Relaxed point defects in SmIO5 (C2/c)

Each is one defect in a periodic cell, named by the atoms that it adds and removes. Nearby atoms may have rearranged, and its site needn't be the most stable one. Unless it was free, the lattice is the bulk crystal's, which may come from another functional.

F in place of one O atom (FI10O49Sm10, charge +1), loosely relaxed in HSE06:
70
Lattice="3.2815 6.4733 -6.9053 -4.4891 9.7099 -0.0098 5.6967 6.4733 6.9249" pbc="T T T"
Sm 2.502 9.478 -5.171
O 2.464 6.972 -5.104
O 0.012 12.862 -4.255
O 4.512 9.618 -4.2
O 1.862 4.686 -3.667
O 1.802 11.11 -3.639
O 1.819 17.584 -3.636
I 1.512 6.466 -3.517
I 1.617 12.951 -3.449
O 1.434 14.793 -3.257
O 1.51 8.259 -3.2
F 3.289 6.547 -2.666
O -1.224 9.772 -2.676
O 3.231 13.048 -2.659
O 0.899 5.974 -1.766
Sm 0.793 3.469 -1.73
O 5.347 9.205 -1.704
Sm 0.807 9.998 -1.697
O 0.779 12.451 -1.739
Sm 5.295 13.198 -1.722
O 5.351 15.674 -1.697
Sm 0.958 16.455 -1.664
O -1.573 6.558 -0.843
O 2.878 9.772 -0.807
O -1.662 13.032 -0.8
O 2.924 16.277 -0.766
O 7.338 13.023 -0.716
O 0.155 1.827 -0.176
O 0.171 8.324 -0.183
O 4.637 11.544 -0.192
O 0.124 14.798 -0.23
O 4.715 18.007 -0.173
I 0.002 6.492 0.018
I 4.485 9.708 0.006
I -0.047 12.963 -0.019
I 4.544 16.171 0.025
O -0.154 4.65 0.177
O 4.336 7.866 0.187
O -0.196 11.125 0.19
O 4.331 14.344 0.208
O 4.322 20.808 0.19
O 1.627 6.404 0.771
O -2.892 9.624 0.795
O 6.092 9.641 0.822
O 1.576 12.897 0.752
O 6.147 16.07 0.83
Sm 3.68 6.224 1.74
O -0.833 6.979 1.721
Sm -0.825 9.463 1.735
O 3.619 10.203 1.713
Sm 3.565 12.677 1.683
O -0.844 13.46 1.714
O 3.696 16.681 1.734
Sm 3.678 19.135 1.7
O 5.619 12.86 2.649
O 1.209 9.606 2.706
O 1.247 16.118 2.657
O 3.022 7.869 3.271
O 3.01 14.344 3.257
I 2.861 16.182 3.449
I 2.843 9.705 3.455
I -1.63 12.952 3.458
O 2.66 11.541 3.643
O 2.702 18.024 3.65
O 2.683 5.077 3.661
O 4.476 9.809 4.21
O -0.002 13.037 4.218
Sm 2.04 13.196 5.173
O 2.018 15.686 5.18
I 1.211 16.168 6.896

F in place of one O atom (FI10O49Sm10, atomic moments summing to 0.9 μB), relaxed in HSE06:
70
Lattice="3.2815 6.4733 -6.9053 -4.4891 9.7099 -0.0098 5.6967 6.4733 6.9249" pbc="T T T"
O 2.463 6.965 -5.211
Sm 2.506 9.452 -5.152
O 4.532 9.611 -4.209
O 0.018 12.883 -4.223
O 1.754 4.578 -3.642
O 1.81 11.122 -3.631
O 1.844 17.586 -3.623
I 1.48 6.468 -3.521
I 1.636 12.957 -3.435
I 1.66 19.423 -3.435
O 1.433 8.359 -3.286
O 1.463 14.796 -3.236
O -1.234 9.774 -2.65
O 3.237 13.038 -2.615
F 3.456 6.653 -2.535
Sm 0.783 3.486 -1.72
O 0.766 5.969 -1.687
O 5.327 9.213 -1.703
Sm 0.812 9.971 -1.712
O 0.776 12.443 -1.724
Sm 5.311 13.202 -1.708
O 5.334 15.671 -1.7
Sm 0.959 16.461 -1.65
O 2.87 9.761 -0.772
O -1.667 13.034 -0.776
O 7.362 13.003 -0.796
O -1.648 6.547 -0.718
O 2.936 16.234 -0.725
O 0.158 1.832 -0.215
O 0.15 8.309 -0.176
O 4.628 11.544 -0.183
O 0.129 14.787 -0.206
O 4.697 18.004 -0.163
I -0.007 6.471 0.027
I 4.489 9.708 0.019
I -0.046 12.954 -0.01
I 4.556 16.17 0.049
O -0.167 4.635 0.242
O 4.352 7.873 0.226
O -0.199 11.121 0.202
O 4.38 14.336 0.238
O 4.33 20.815 0.209
O 1.618 6.405 0.806
O -2.872 9.641 0.765
O 6.111 9.651 0.801
O 1.577 12.884 0.761
O 6.173 16.094 0.815
Sm 3.666 6.22 1.745
Sm -0.841 9.453 1.733
O 3.644 10.207 1.736
Sm 3.559 12.673 1.694
O -0.819 13.456 1.739
Sm 3.678 19.15 1.743
O -0.806 6.988 1.771
O 3.727 16.679 1.765
O 5.588 12.86 2.632
O 1.252 16.095 2.646
O 1.214 9.613 2.698
O 3.02 7.871 3.273
O 3.02 14.334 3.273
I 2.838 9.706 3.466
I 2.854 16.171 3.467
O 2.677 5.074 3.666
O 2.656 11.542 3.658
O 2.682 18.007 3.664
O 4.463 9.805 4.234
O -0.008 13.043 4.256
Sm 2.047 13.199 5.203
O 2.02 15.666 5.176
I 5.691 6.469 6.914

F in place of one O atom (FI10O49Sm10, charge -1), relaxed in HSE06:
70
Lattice="3.2815 6.4733 -6.9053 -4.4891 9.7099 -0.0098 5.6967 6.4733 6.9249" pbc="T T T"
O 2.444 6.955 -5.293
Sm 2.508 9.414 -5.123
O 4.553 9.613 -4.208
O 0.024 12.88 -4.223
O 1.664 4.459 -3.636
O 1.837 11.139 -3.627
O 1.891 17.599 -3.624
I 1.498 6.461 -3.507
O 1.325 8.425 -3.366
I 1.636 12.965 -3.427
O 1.442 14.804 -3.232
F 3.617 7.085 -2.585
O -1.261 9.778 -2.603
O 3.226 13.067 -2.581
Sm 0.819 9.922 -1.758
Sm 0.774 3.494 -1.735
O 5.386 9.24 -1.684
O 0.772 12.433 -1.724
Sm 5.313 13.203 -1.71
O 5.305 15.662 -1.717
O 0.698 5.957 -1.626
Sm 0.984 16.461 -1.646
O 7.364 12.993 -0.86
O 2.884 9.752 -0.79
O -1.666 13.019 -0.772
O 2.935 16.194 -0.675
O -1.687 6.543 -0.639
O 0.165 1.82 -0.255
O 0.145 8.294 -0.163
O 4.623 11.546 -0.185
O 0.112 14.785 -0.231
O 4.678 17.992 -0.179
I -0.016 6.449 0.049
I 4.494 9.708 0.013
I -0.04 12.946 -0.018
I 4.569 16.168 0.064
O 4.364 7.876 0.237
O -0.183 11.121 0.221
O 4.313 20.812 0.203
O -0.182 4.625 0.306
O 4.423 14.328 0.257
O -2.871 9.628 0.729
O 1.616 6.399 0.832
O 6.107 9.655 0.802
O 1.589 12.907 0.751
O 6.208 16.118 0.768
Sm 3.665 6.215 1.735
Sm -0.863 9.454 1.711
O 3.634 10.201 1.73
Sm 3.579 12.666 1.705
O -0.811 13.462 1.732
O -0.793 7.001 1.807
O 3.772 16.663 1.793
Sm 3.646 19.172 1.796
O 5.6 12.828 2.642
O 1.274 16.04 2.603
O 1.202 9.602 2.687
O 3.014 7.864 3.261
O 3.048 14.309 3.288
I 2.823 9.698 3.463
I -1.605 12.955 3.468
I 2.852 16.144 3.474
O 2.683 5.08 3.658
O 2.64 11.534 3.655
O 2.639 17.964 3.667
O 4.436 9.796 4.243
O 0.015 13.069 4.24
Sm 2.052 13.19 5.232
O 2 15.634 5.154
I 5.675 6.467 6.897
